Relaxed structures from a DFT study of these cases:
- MoO2Cl2 adsorbed on a full inhibitor layer of benzoic acid (bound by PhCOOH + NH2* → C7H5O2* + NH3; 4.3 per nm²) on amorphous Si3N4 with 4.3 NH2 and 4.3 NH per nm²
- the reaction N-H* + MoO2Cl2 → N-MoO2Cl* + HCl at a full inhibitor layer of benzoic acid (bound by PhCOOH + NH2* → C7H5O2* + NH3; 4.3 per nm²) on amorphous Si3N4 with 4.3 NH2 and 4.3 NH per nm²
- the reaction [C7H5O2]* + MoO2Cl2 → Cl* + [C7H5O2]MoO2Cl at a full inhibitor layer of benzoic acid (bound by PhCOOH + NH2* → C7H5O2* + NH3; 4.3 per nm²) on amorphous Si3N4 with 4.3 NH2 and 4.3 NH per nm²
- MoO2Cl2 adsorbed on a full inhibitor layer of benzoic acid (bound by PhCOOH + NH2* → C7H5O2* + NH3; 4.3 per nm²), less one molecule per cell, on amorphous Si3N4 with 4.3 NH2 and 4.3 NH per nm²
- the reaction N-H* + MoO2Cl2 → N-MoO2Cl* + HCl at a full inhibitor layer of benzoic acid (bound by PhCOOH + NH2* → C7H5O2* + NH3; 4.3 per nm²), less one molecule per cell, on amorphous Si3N4 with 4.3 NH2 and 4.3 NH per nm²
- the reaction [C7H5O2]* + MoO2Cl2 → Cl* + [C7H5O2]MoO2Cl at a full inhibitor layer of benzoic acid (bound by PhCOOH + NH2* → C7H5O2* + NH3; 4.3 per nm²), less one molecule per cell, on amorphous Si3N4 with 4.3 NH2 and 4.3 NH per nm²

They can include metastable forms and reference structures, such as a clean host or a free molecule. Learned potentials proposed many of the starting structures, and made any amorphous part.

A slab (C35Cl2H43MoN41O12Si31), relaxed in r2SCAN+rVV10 with the first 39 atoms held:
165
Lattice="10.7284 0 0 0.5929 10.8538 0 0 0 30" pbc="T T F"
H 2.188 4.547 6
H 5.754 2.33 6.18
H 10.494 4.261 6.169
H 3.997 7.335 6.398
H 6.981 8.052 6.418
H 3.483 2.948 6.589
H 6.258 10.457 6.727
H 5.228 4.859 6.786
Si 1.007 4.577 6.898
H 1.956 8.568 7.009
H 10.335 1.802 7.178
N 3.734 6.919 7.282
Si 5.192 1.868 7.478
N 3.711 2.662 7.536
N 8.811 6.255 7.483
H 2.967 10.382 7.474
N 5.474 0.144 7.553
H 8.732 0.884 7.606
H 11.187 8.916 7.608
N 0.959 6.191 7.706
Si 7.428 7.49 7.714
N 8.138 0.096 7.828
Si 4.791 5.75 7.882
Si 2.231 7.385 7.867
N 10.335 8.554 8.019
N 1.193 3.546 8.275
Si 10.277 6.88 8.401
N 3.258 10.443 8.433
Si 10.619 2.415 8.501
N 6.178 6.616 8.522
Si 6.697 0.455 8.707
N 6.376 2.136 8.839
Si 2.889 3.427 8.774
Si 9.291 9.658 8.783
Si 8.696 4.95 8.914
N 7.897 8.588 8.904
N 9.094 3.269 8.985
N 3.942 4.813 9.137
N 2.371 7.853 9.543
Si 2.269 0.801 9.611
N 0.548 1.143 9.558
Si 3.478 9.264 9.637
Si 7.489 3.036 9.837
N 9.804 5.955 9.789
N 7.268 4.741 9.88
N 3.088 2.271 9.996
N 4.976 8.647 10.025
Si 6.635 8.919 10.031
Si 6.413 6.197 10.213
N 7.107 10.53 10.333
N 9.649 10.537 10.304
Si 3.92 5.094 10.831
N 3.418 10.568 10.806
Si 10.535 0.259 10.888
Si 1.956 7.074 11.111
N 7.033 7.586 11.076
N 4.998 6.296 11.228
N 2.285 5.338 11.273
N 7.763 2.487 11.479
Si 10.015 5.758 11.457
Si 8.43 10.333 11.496
Si 3.662 2.463 11.618
Si 4.7 7.946 11.634
N 0.964 9.678 11.609
N 4.642 3.815 11.668
N 11.101 7.058 11.76
N 10.486 4.11 11.854
N 3.033 7.996 12.148
N 4.75 1.27 12.17
N 10.492 1.359 12.255
Si 9.423 2.747 12.265
Si 1.43 4.235 12.332
N 8.954 8.862 12.336
Si 4.383 10.713 12.251
Si 10.632 8.578 12.441
Si 6.442 1.732 12.528
N 8.685 6.006 12.491
Si 7.937 7.502 12.485
N 2.206 2.703 12.553
H 4.844 4.134 12.615
N 5.279 9.286 12.602
Si 2.14 9.366 12.846
N 7.391 0.374 12.878
Si 1.284 1.385 13.194
N 2.948 10.837 13.305
H 8.762 5.523 13.396
H 5.494 9.168 13.584
H 7.808 10.666 13.698
O 6.238 2.697 13.911
O 9.013 2.817 13.865
O 1.279 4.922 13.857
O 6.987 7.542 13.875
N 0.859 8.825 13.879
O 3.459 5.262 14.312
H 0.922 8.16 14.637
C 2.297 5.265 14.659
O 0.802 1.628 14.766
H 4.775 7.508 14.939
O 5.503 0.87 14.997
C 5.764 2.058 15.009
C 8.96 3.551 14.969
O 8.899 4.766 14.967
C 7.51 7.837 15.079
H 8.716 0.862 15.202
O 8.705 7.888 15.28
H 6.279 4.754 15.353
H 10.608 6.347 15.367
O 2.534 2.732 15.691
C 1.662 1.903 15.781
C 5.115 7.986 15.851
C 1.821 5.66 16.008
H 1.129 10.288 16.008
C 6.481 8.154 16.093
C 8.75 1.366 16.16
C 8.926 2.748 16.203
C 5.659 2.889 16.228
C 0.555 6.212 16.2
C 5.993 4.243 16.263
H 3.136 8.268 16.625
C 4.196 8.393 16.807
H 3.63 5.002 16.921
C 1.419 1.116 17.01
C 1.445 10.699 16.961
C 2.662 5.446 17.096
C 8.637 0.655 17.343
H 5.001 1.187 17.34
C 6.914 8.686 17.307
H 9.108 10.436 17.31
C 5.264 2.236 17.398
C 9.02 3.407 17.43
H 9.159 4.48 17.435
C 5.97 4.922 17.475
H 6.238 5.971 17.51
C 10.875 6.568 17.48
H 7.978 8.783 17.475
H 9.896 7.018 17.606
C 4.63 8.958 18.001
H 0.853 8.983 18.096
C 1.285 9.974 18.134
C 1.82 1.66 18.232
H 2.265 2.649 18.24
C 5.992 9.095 18.255
C 2.24 5.773 18.375
C 8.728 1.31 18.564
C 8.934 2.685 18.608
C 5.218 2.925 18.598
C 5.584 4.266 18.638
C 0.982 6.338 18.568
H 3.902 9.296 18.727
H 2.895 5.59 19.219
H 6.328 9.551 19.181
C 1.626 0.945 19.404
C 1.656 10.526 19.355
H 8.662 0.741 19.484
H 4.906 2.414 19.502
H 9.023 3.191 19.562
H 5.556 4.805 19.579
H 0.665 6.6 19.573
O 9.23 9.065 19.64
Cl 8.201 6.047 20.015
H 1.505 9.961 20.269
H 1.91 1.379 20.356
Mo 8.811 8.021 20.885
O 10.187 7.818 21.824
Cl 7.187 8.954 22.135

A slab (C35Cl2H43MoN41O12Si31), relaxed in r2SCAN+rVV10 with the first 39 atoms held:
165
Lattice="10.7284 0 0 0.5929 10.8538 0 0 0 30" pbc="T T F"
H 2.188 4.547 6
H 5.754 2.33 6.18
H 10.494 4.261 6.169
H 3.997 7.335 6.398
H 6.981 8.052 6.418
H 3.483 2.948 6.589
H 6.258 10.457 6.727
H 5.228 4.859 6.786
Si 1.007 4.577 6.898
H 1.956 8.568 7.009
H 10.335 1.802 7.178
N 3.734 6.919 7.282
Si 5.192 1.868 7.478
N 3.711 2.662 7.536
N 8.811 6.255 7.483
H 2.967 10.382 7.474
N 5.474 0.144 7.553
H 8.732 0.884 7.606
H 11.187 8.916 7.608
N 0.959 6.191 7.706
Si 7.428 7.49 7.714
N 8.138 0.096 7.828
Si 4.791 5.75 7.882
Si 2.231 7.385 7.867
N 10.335 8.554 8.019
N 1.193 3.546 8.275
Si 10.277 6.88 8.401
N 3.258 10.443 8.433
Si 10.619 2.415 8.501
N 6.178 6.616 8.522
Si 6.697 0.455 8.707
N 6.376 2.136 8.839
Si 2.889 3.427 8.774
Si 9.291 9.658 8.783
Si 8.696 4.95 8.914
N 7.897 8.588 8.904
N 9.094 3.269 8.985
N 3.942 4.813 9.137
N 2.371 7.853 9.543
Si 2.27 0.802 9.611
N 0.548 1.142 9.557
Si 3.478 9.264 9.637
Si 7.489 3.036 9.837
N 9.805 5.954 9.789
N 7.268 4.741 9.881
N 3.088 2.271 9.996
N 4.976 8.648 10.025
Si 6.635 8.92 10.031
Si 6.413 6.197 10.213
N 7.107 10.531 10.333
N 9.649 10.537 10.304
Si 3.919 5.095 10.83
N 3.418 10.569 10.805
Si 10.536 0.258 10.887
Si 1.956 7.074 11.112
N 7.031 7.587 11.076
N 4.998 6.296 11.227
N 2.284 5.338 11.273
N 7.765 2.487 11.479
Si 10.014 5.758 11.458
Si 8.429 10.334 11.497
Si 3.662 2.463 11.619
Si 4.701 7.946 11.634
N 0.965 9.676 11.607
N 4.642 3.815 11.667
N 11.101 7.058 11.761
N 10.485 4.111 11.862
N 3.033 7.995 12.149
N 4.75 1.271 12.172
N 10.494 1.357 12.253
Si 9.424 2.744 12.266
Si 1.431 4.236 12.334
N 8.954 8.863 12.336
Si 4.384 10.714 12.25
Si 10.632 8.579 12.44
Si 6.442 1.735 12.53
N 8.683 6.006 12.489
Si 7.937 7.503 12.485
N 2.206 2.702 12.553
H 4.845 4.135 12.613
N 5.28 9.287 12.6
Si 2.14 9.365 12.846
N 7.39 0.375 12.879
Si 1.284 1.383 13.193
N 2.949 10.836 13.305
H 8.766 5.523 13.394
H 5.496 9.17 13.582
H 7.813 10.669 13.702
O 6.24 2.711 13.903
O 9.016 2.797 13.87
O 1.29 4.924 13.86
O 6.987 7.547 13.876
N 0.859 8.828 13.879
O 3.474 5.259 14.304
H 0.92 8.166 14.638
C 2.314 5.267 14.655
O 0.8 1.625 14.767
O 8.939 4.762 14.948
H 4.769 7.541 14.928
O 5.505 0.9 15.015
C 5.766 2.087 15.011
C 8.981 3.546 14.964
C 7.507 7.851 15.078
H 8.709 0.857 15.252
H 6.306 4.782 15.314
O 8.701 7.896 15.285
H 10.632 6.358 15.36
O 2.535 2.735 15.68
C 1.66 1.91 15.778
C 5.11 8.021 15.839
C 1.844 5.672 16.004
H 1.115 10.301 16.05
C 6.475 8.184 16.084
C 8.75 1.382 16.198
C 8.943 2.763 16.212
C 5.664 2.938 16.217
C 6.019 4.287 16.233
C 0.58 6.231 16.193
H 3.129 8.308 16.61
C 4.19 8.431 16.793
H 3.651 5.015 16.922
C 1.416 1.143 17.019
C 1.438 10.726 16.994
C 2.685 5.464 17.093
C 6.907 8.715 17.3
C 8.625 0.702 17.398
H 4.983 1.263 17.355
C 5.265 2.308 17.398
C 9.046 3.448 17.422
H 9.191 4.52 17.407
C 6.02 4.981 17.436
H 9.076 10.484 17.387
H 6.314 6.021 17.459
C 10.904 6.603 17.468
H 7.972 8.804 17.467
H 9.924 7.051 17.594
C 4.623 8.995 17.988
C 1.83 1.705 18.229
H 2.277 2.692 18.217
H 0.865 9.023 18.159
C 5.985 9.128 18.246
C 1.291 10.019 18.181
C 2.265 5.804 18.37
C 8.721 1.385 18.604
C 8.947 2.756 18.616
C 5.241 3.013 18.59
C 5.636 4.347 18.612
C 1.011 6.378 18.558
H 3.897 9.333 18.716
H 2.922 5.628 19.215
H 6.32 9.57 19.178
C 1.649 1.008 19.413
O 8.357 5.9 19.449
C 1.679 10.587 19.388
H 8.634 0.846 19.541
H 4.928 2.518 19.503
H 5.638 4.901 19.545
H 9.033 3.289 19.556
H 0.692 6.656 19.558
Cl 9.163 8.92 20.237
H 1.549 10.034 20.312
H 1.947 1.454 20.355
Mo 8.184 6.954 20.738
O 6.537 7.149 20.988
Cl 9.124 6.039 22.568

A slab (C35Cl2H43MoN41O12Si31), relaxed in r2SCAN+rVV10 with the first 39 atoms held:
165
Lattice="10.7284 0 0 0.5929 10.8538 0 0 0 30" pbc="T T F"
H 2.188 4.547 6
H 5.754 2.33 6.18
H 10.494 4.261 6.169
H 3.997 7.335 6.398
H 6.981 8.052 6.418
H 3.483 2.948 6.589
H 6.258 10.457 6.727
H 5.228 4.859 6.786
Si 1.007 4.577 6.898
H 1.956 8.568 7.009
H 10.335 1.802 7.178
N 3.734 6.919 7.282
Si 5.192 1.868 7.478
N 3.711 2.662 7.536
N 8.811 6.255 7.483
H 2.967 10.382 7.474
N 5.474 0.144 7.553
H 8.732 0.884 7.606
H 11.187 8.916 7.608
N 0.959 6.191 7.706
Si 7.428 7.49 7.714
N 8.138 0.096 7.828
Si 4.791 5.75 7.882
Si 2.231 7.385 7.867
N 10.335 8.554 8.019
N 1.193 3.546 8.275
Si 10.277 6.88 8.401
N 3.258 10.443 8.433
Si 10.619 2.415 8.501
N 6.178 6.616 8.522
Si 6.697 0.455 8.707
N 6.376 2.136 8.839
Si 2.889 3.427 8.774
Si 9.291 9.658 8.783
Si 8.696 4.95 8.914
N 7.897 8.588 8.904
N 9.094 3.269 8.985
N 3.942 4.813 9.137
N 2.371 7.853 9.543
Si 2.269 0.802 9.611
N 0.548 1.142 9.558
Si 3.477 9.264 9.636
Si 7.49 3.036 9.837
N 9.807 5.952 9.788
N 7.268 4.741 9.88
N 3.087 2.271 9.996
N 4.975 8.648 10.023
Si 6.633 8.921 10.029
Si 6.413 6.196 10.212
N 7.106 10.531 10.334
N 9.648 10.538 10.305
Si 3.919 5.094 10.829
N 3.416 10.568 10.806
Si 10.535 0.258 10.888
Si 1.956 7.073 11.112
N 7.029 7.588 11.074
N 4.998 6.295 11.227
N 2.284 5.337 11.273
N 7.766 2.489 11.481
Si 10.015 5.757 11.457
Si 8.428 10.334 11.497
Si 3.661 2.463 11.618
Si 4.701 7.945 11.632
N 0.964 9.677 11.609
N 4.642 3.814 11.667
N 11.1 7.057 11.762
N 10.484 4.111 11.867
N 3.034 7.995 12.148
N 4.749 1.271 12.171
Si 4.384 10.713 12.25
N 10.493 1.358 12.256
Si 9.423 2.744 12.272
Si 1.431 4.236 12.336
N 8.954 8.862 12.337
Si 10.633 8.578 12.443
Si 6.441 1.735 12.526
N 8.68 6.005 12.481
Si 7.937 7.502 12.48
N 2.207 2.703 12.555
H 4.842 4.137 12.613
N 5.28 9.286 12.6
Si 2.142 9.365 12.845
N 7.388 0.376 12.879
Si 1.285 1.383 13.194
N 2.95 10.836 13.307
H 8.761 5.521 13.388
H 5.499 9.168 13.581
H 7.804 10.671 13.702
O 6.237 2.712 13.9
O 9.019 2.794 13.881
O 1.293 4.928 13.862
O 6.99 7.545 13.875
N 0.863 8.825 13.88
O 3.475 5.273 14.304
H 0.928 8.158 14.636
C 2.314 5.28 14.654
O 0.805 1.625 14.769
O 8.92 4.775 14.928
O 5.506 0.899 15.012
C 5.765 2.087 15.006
C 8.974 3.56 14.961
H 4.785 7.537 14.979
C 7.526 7.857 15.067
H 8.732 0.87 15.321
H 6.29 4.784 15.302
O 8.723 7.891 15.261
H 10.631 6.373 15.354
O 2.526 2.756 15.681
C 1.661 1.922 15.778
C 5.143 8.044 15.869
C 1.843 5.691 16.001
H 1.146 10.298 16.049
C 6.512 8.218 16.08
C 8.95 2.805 16.228
C 5.662 2.939 16.211
C 6.008 4.29 16.222
C 0.578 6.248 16.188
C 8.779 1.421 16.253
H 3.178 8.347 16.674
C 4.241 8.483 16.829
H 3.65 5.038 16.922
C 1.429 1.149 17.019
C 1.467 10.726 16.994
C 2.683 5.486 17.092
C 6.968 8.798 17.264
H 4.993 1.261 17.352
C 5.269 2.308 17.393
C 9.049 3.524 17.419
H 9.167 4.598 17.374
C 6.01 4.985 17.425
H 6.301 6.027 17.445
H 8.036 8.9 17.401
C 8.688 0.773 17.473
C 10.898 6.618 17.463
H 9.162 10.552 17.496
H 9.918 7.065 17.587
C 4.697 9.097 17.99
C 1.833 1.718 18.228
H 2.266 2.711 18.216
H 0.921 9.014 18.159
C 6.064 9.249 18.211
C 1.332 10.016 18.18
C 2.259 5.823 18.368
C 8.982 2.865 18.634
C 5.248 3.013 18.584
C 5.636 4.349 18.603
C 1.001 6.391 18.556
C 8.791 1.488 18.66
H 3.984 9.463 18.718
H 6.418 9.746 19.108
H 2.911 5.642 19.215
C 1.663 1.018 19.413
O 8.246 6.083 19.37
C 1.713 10.589 19.387
H 4.943 2.518 19.5
H 5.64 4.899 19.537
H 8.735 0.971 19.612
H 9.068 3.426 19.557
H 0.676 6.659 19.556
Cl 9.21 9.031 20.23
H 1.591 10.033 20.311
H 1.953 1.469 20.355
Mo 8.159 7.096 20.7
Cl 6.012 7.346 21.332
O 8.997 6.327 21.931

A slab (C35ClH42MoN41O12Si31), relaxed in r2SCAN+rVV10 with the first 39 atoms held:
163
Lattice="10.7284 0 0 0.5929 10.8538 0 0 0 30" pbc="T T F"
H 2.188 4.547 6
H 5.754 2.33 6.18
H 10.494 4.261 6.169
H 3.997 7.335 6.398
H 6.981 8.052 6.417
H 3.483 2.948 6.589
H 6.258 10.457 6.727
H 5.228 4.859 6.786
Si 1.007 4.577 6.898
H 1.956 8.568 7.009
H 10.335 1.802 7.178
N 3.734 6.919 7.282
Si 5.192 1.868 7.478
N 3.711 2.662 7.536
N 8.811 6.255 7.483
H 2.967 10.382 7.474
N 5.474 0.144 7.553
H 8.732 0.884 7.606
H 11.187 8.916 7.608
N 0.959 6.191 7.706
Si 7.428 7.49 7.714
N 8.138 0.096 7.828
Si 4.791 5.75 7.882
Si 2.231 7.385 7.867
N 10.335 8.554 8.019
N 1.193 3.546 8.275
Si 10.277 6.88 8.401
N 3.258 10.443 8.433
Si 10.619 2.415 8.501
N 6.178 6.616 8.522
Si 6.697 0.455 8.707
N 6.376 2.136 8.839
Si 2.889 3.427 8.774
Si 9.291 9.658 8.783
Si 8.696 4.95 8.914
N 7.897 8.588 8.904
N 9.094 3.269 8.985
N 3.942 4.813 9.137
N 2.371 7.853 9.543
Si 2.264 0.793 9.619
N 0.545 1.158 9.573
Si 3.482 9.261 9.638
N 9.804 5.942 9.788
Si 7.481 3.042 9.855
N 7.27 4.749 9.882
N 3.089 2.256 9.974
N 4.982 8.651 10.037
Si 6.64 8.921 10.04
Si 6.418 6.204 10.222
N 7.108 10.529 10.326
N 9.643 10.558 10.303
Si 3.931 5.082 10.829
N 3.402 10.552 10.824
Si 10.516 0.303 10.898
Si 1.973 7.045 11.078
N 7.023 7.6 11.12
N 2.283 5.321 11.234
N 4.999 6.292 11.223
N 7.742 2.531 11.52
Si 10.008 5.753 11.459
Si 8.425 10.352 11.492
Si 3.664 2.456 11.584
N 4.662 3.796 11.646
Si 4.708 7.937 11.641
N 0.953 9.695 11.565
N 11.11 7.053 11.698
N 10.489 4.132 11.94
N 4.751 1.256 12.087
N 3.026 7.99 12.114
N 10.474 1.37 12.302
Si 9.398 2.763 12.328
Si 1.457 4.251 12.349
Si 10.636 8.561 12.331
N 8.972 8.868 12.332
Si 4.388 10.717 12.275
N 2.2 2.699 12.504
N 8.688 6.029 12.502
Si 7.933 7.525 12.542
Si 6.417 1.716 12.551
H 4.818 4.123 12.601
N 5.255 9.268 12.639
Si 2.16 9.379 12.751
N 7.395 0.382 12.858
Si 1.285 1.423 13.226
N 2.908 10.841 13.312
H 8.854 5.573 13.409
H 5.459 9.183 13.627
H 7.851 10.63 13.67
N 0.918 8.666 13.796
O 8.917 2.833 13.922
O 1.499 4.987 13.867
O 3.723 5.349 13.885
O 6.089 2.491 14.042
O 7.192 7.466 14.074
C 2.649 5.373 14.452
O 5.066 0.58 14.678
O 0.855 1.805 14.808
C 5.436 1.708 14.945
O 9.337 4.808 14.897
O 7.583 9.516 14.912
C 9.065 3.622 14.984
C 7.288 8.354 15.077
O 2.791 2.839 15.298
H 8.066 1.145 15.463
Mo 11.163 8.978 15.578
O 10.349 10.459 15.573
C 1.758 2.341 15.678
H 0.377 5.557 15.947
C 2.502 5.817 15.856
H 6.113 4.189 15.981
H 4.607 6.157 16.039
O 10 7.842 16.063
C 5.276 2.243 16.312
C 8.826 2.97 16.28
H 7.996 5.998 16.349
C 8.271 1.7 16.366
C 1.266 5.827 16.5
C 7.017 7.905 16.465
C 3.657 6.161 16.559
C 5.713 3.497 16.714
Cl 2.294 9.291 16.848
H 4.282 0.445 16.896
H 6.095 9.786 16.855
H 10.756 0.659 16.969
C 7.528 6.728 16.999
C 1.421 2.264 17.119
C 4.712 1.372 17.249
C 6.455 8.871 17.302
C 9.112 3.688 17.447
H 9.569 4.664 17.36
C 7.981 1.152 17.608
C 0.587 1.283 17.643
H 2.771 3.86 17.579
H 7.551 0.159 17.663
C 1.192 6.174 17.844
C 3.579 6.482 17.904
C 2.086 3.131 17.986
C 5.643 3.841 18.057
H 10.956 6.2 18.338
H 5.975 4.818 18.372
C 7.543 6.57 18.381
H 4.477 6.749 18.445
C 2.346 6.484 18.549
C 4.681 1.704 18.589
C 8.814 3.145 18.68
C 6.417 8.679 18.672
C 8.234 1.88 18.759
H 7.996 5.686 18.809
C 0.476 1.122 19.015
C 5.17 2.939 18.998
C 6.991 7.534 19.217
H 4.237 1.024 19.306
H 5.972 9.433 19.311
H 10.587 0.324 19.409
C 1.89 3.034 19.353
H 9.051 3.69 19.587
H 2.285 6.747 19.599
H 7.993 1.457 19.728
C 1.113 2.007 19.875
H 5.149 3.215 20.046
H 2.392 3.733 20.013
H 7.011 7.393 20.292
H 0.999 1.902 20.949

A slab (C35H43N41O10Si31), relaxed in r2SCAN+rVV10 with the first 39 atoms held:
160
Lattice="10.7284 0 0 0.5929 10.8538 0 0 0 27.5" pbc="T T F"
H 2.188 4.547 6
H 5.754 2.33 6.18
H 10.494 4.261 6.169
H 3.997 7.335 6.398
H 6.981 8.052 6.417
H 3.483 2.948 6.589
H 6.258 10.457 6.727
H 5.228 4.859 6.786
Si 1.007 4.577 6.898
H 1.956 8.568 7.009
H 10.335 1.802 7.178
N 3.734 6.919 7.282
Si 5.192 1.868 7.478
N 3.711 2.662 7.536
N 8.811 6.255 7.483
H 2.967 10.382 7.474
N 5.474 0.144 7.553
H 8.732 0.884 7.605
H 11.187 8.916 7.608
N 0.959 6.191 7.706
Si 7.428 7.49 7.714
N 8.138 0.096 7.828
Si 4.791 5.75 7.882
Si 2.231 7.385 7.867
N 10.335 8.554 8.019
N 1.193 3.546 8.275
Si 10.277 6.88 8.401
N 3.258 10.443 8.433
Si 10.619 2.415 8.501
N 6.178 6.616 8.522
Si 6.697 0.455 8.707
N 6.376 2.136 8.839
Si 2.889 3.427 8.774
Si 9.291 9.658 8.783
Si 8.696 4.95 8.914
N 7.897 8.588 8.904
N 9.094 3.269 8.985
N 3.942 4.813 9.137
N 2.371 7.853 9.543
Si 2.273 0.8 9.611
N 0.552 1.144 9.554
Si 3.48 9.262 9.636
Si 7.487 3.037 9.833
N 9.8 5.956 9.793
N 7.269 4.743 9.882
N 3.087 2.271 9.996
N 4.978 8.639 10.015
Si 6.633 8.922 10.032
Si 6.415 6.2 10.217
N 7.109 10.532 10.33
N 9.654 10.546 10.297
Si 3.921 5.095 10.83
N 3.422 10.566 10.807
Si 10.54 0.262 10.883
Si 1.959 7.075 11.108
N 7.025 7.595 11.097
N 5 6.294 11.23
N 2.287 5.342 11.271
N 7.765 2.485 11.472
Si 10.011 5.762 11.465
Si 8.436 10.336 11.485
Si 3.666 2.468 11.614
Si 4.703 7.943 11.632
N 0.969 9.684 11.606
N 4.655 3.813 11.656
N 11.103 7.058 11.758
N 10.491 4.122 11.881
N 3.036 8.005 12.137
N 4.75 1.271 12.164
N 10.5 1.367 12.245
Si 9.425 2.75 12.255
N 8.97 8.869 12.315
Si 4.382 10.717 12.255
Si 1.441 4.256 12.354
Si 10.643 8.579 12.435
Si 6.442 1.731 12.518
N 8.673 6.005 12.499
Si 7.951 7.518 12.496
N 2.22 2.72 12.56
H 4.863 4.137 12.599
N 5.27 9.288 12.593
Si 2.145 9.37 12.841
N 7.384 0.368 12.867
Si 1.288 1.404 13.187
N 2.942 10.849 13.305
H 8.763 5.534 13.407
H 5.715 9.211 13.494
H 7.814 10.669 13.696
O 8.987 2.795 13.843
O 6.23 2.682 13.906
O 1.32 4.963 13.877
N 0.868 8.816 13.873
O 7.093 7.661 13.956
O 3.513 5.368 14.163
C 2.378 5.374 14.594
H 0.926 8.125 14.609
O 0.807 1.709 14.741
H 8.794 0.764 15.017
O 5.461 0.858 14.978
C 5.739 2.042 14.997
C 8.89 3.461 14.979
O 8.803 4.674 15.039
O 9.023 7.669 15.108
C 7.818 7.802 15.088
H 5.164 8.541 15.249
H 6.133 4.751 15.295
H 1.108 10.316 15.701
C 1.645 1.936 15.792
O 2.41 2.867 15.824
H 10.63 5.475 15.79
C 8.773 1.192 16.01
C 2.019 5.816 15.966
C 8.859 2.576 16.16
C 5.643 2.871 16.215
C 5.915 4.238 16.223
C 5.691 8.583 16.193
C 7.024 8.184 16.277
H 4.049 6.278 16.407
C 0.712 5.747 16.45
C 1.505 10.567 16.677
C 3.051 6.213 16.812
C 1.503 0.956 16.89
H 9.207 10.166 17.004
C 8.68 0.384 17.129
C 5.027 9.033 17.325
H 3.999 9.363 17.251
H 5.129 1.149 17.373
C 5.338 2.211 17.407
C 8.882 3.141 17.434
C 5.921 4.925 17.428
H 6.151 5.983 17.442
H 8.931 4.217 17.524
C 7.674 8.195 17.515
H 0.98 8.681 17.543
H 8.709 7.874 17.555
C 1.429 9.651 17.716
C 0.464 6.014 17.791
C 2.011 1.285 18.148
H 10.18 5.952 18.171
C 2.801 6.464 18.152
H 2.469 2.258 18.286
C 8.706 0.946 18.4
C 8.82 2.325 18.552
C 5.328 2.908 18.604
C 5.631 4.265 18.615
C 1.508 6.346 18.648
C 7.001 8.616 18.649
C 5.68 9.049 18.552
H 3.616 6.75 18.806
C 1.923 9.981 18.972
C 1.916 0.374 19.189
H 8.647 0.308 19.274
H 5.154 9.4 19.432
H 5.104 2.388 19.528
H 8.843 2.764 19.542
H 5.642 4.812 19.552
H 7.506 8.621 19.608
H 1.31 6.526 19.7
H 1.858 9.264 19.782
H 2.296 0.633 20.17
